Relaxed surfaces of AsDy15O24 (P1)

Miller indices refer to the conventional cell with roughly a = 9.2 Å, b = 9.2 Å, c = 9.2 Å, alpha = 109.5°, beta = 109.5°, gamma = 109.5°. A slab's termination, or an adsorbate's site, needn't be the most stable one. Unless it was free, the lattice is the bulk crystal's, which may come from another functional.

A (010) slab (2 As, 30 Dy and 48 O atoms), relaxed in r2SCAN with the first 33 atoms held:
80
Lattice="9.1867 0 0 3.0191 8.7046 0 0 0 28.9251" pbc="T T F"
O 1.03 2.078 11.629
Dy 6.101 4.434 11.746
Dy 9.152 0.021 11.773
O 11.171 6.671 11.829
Dy 3.17 2.411 11.96
O 8.345 4.276 12.035
O 5.54 2.212 12.224
Dy 3.228 5.63 13.39
O 8.241 1.13 13.454
O 8.544 7.149 13.475
O 4.098 7.786 13.535
Dy 9.319 3.014 13.618
Dy 6.324 7.325 13.621
O 3.709 0.929 13.673
As 5.596 1.241 13.786
O 2.351 3.55 13.785
O 5.429 5.215 13.77
O 5.326 2.497 15.139
O 8.477 4.379 15.2
Dy 11.937 8.618 15.229
O 2.241 6.291 15.276
Dy 2.966 2.233 15.515
Dy 9.146 6.599 15.48
O 0.789 1.881 15.608
Dy 6.311 4.553 15.716
O 6.871 6.767 15.739
O 9.888 8.615 16.031
O 3.73 0.845 17.13
Dy 9.329 3.456 17.115
O 3.64 7.893 17.244
Dy 5.925 1.366 17.33
O 2.513 3.53 17.256
Dy 2.805 5.761 17.351
O 2.4 0.088 7.764
O 5.35 1.977 7.86
Dy 5.826 4.12 7.968
O 11.219 7.108 7.987
O 6.99 6.01 8.085
Dy 3.054 2.115 8.162
Dy 9.172 6.496 8.171
Dy 0.286 0.156 8.323
O 0.864 2.372 8.343
O 3.799 4.33 8.399
Dy 6.279 7.682 9.468
O 9.833 5.169 9.669
O 8.6 7.806 9.739
O 6.704 3.484 9.799
Dy 2.834 5.77 9.779
Dy 5.926 1.325 9.866
O 8.117 0.964 9.984
O 4.079 7.641 9.985
O 3.637 1.249 10.08
Dy 8.971 3.094 10.096
O 3.823 4.461 11.4
Dy 8.947 6.367 11.549
O 6.602 6.578 11.455
O 7.094 3.253 17.428
O 5.006 5.333 17.368
Dy 5.83 7.493 17.549
O 9.676 5.64 17.568
Dy 2.897 2.1 18.938
O 9.732 2.189 18.93
O 6.976 0.151 18.96
O 7.092 6.458 19.101
Dy 0.026 0.017 19.316
O 5.051 2.278 19.301
Dy 5.944 4.379 19.317
Dy 9.254 6.762 19.517
O 2.284 0.006 19.578
O 2.452 6.424 19.584
O 2.523 3.659 20.495
O 7.278 3.366 20.696
Dy 6.426 1.239 20.772
O 5.023 5.645 20.781
Dy 9.313 3.013 20.891
Dy 6.253 7.339 20.912
O 9.796 5.257 21.038
As 2.46 5.338 21.088
O 8.293 8.102 21.13
O 8.596 0.954 21.213
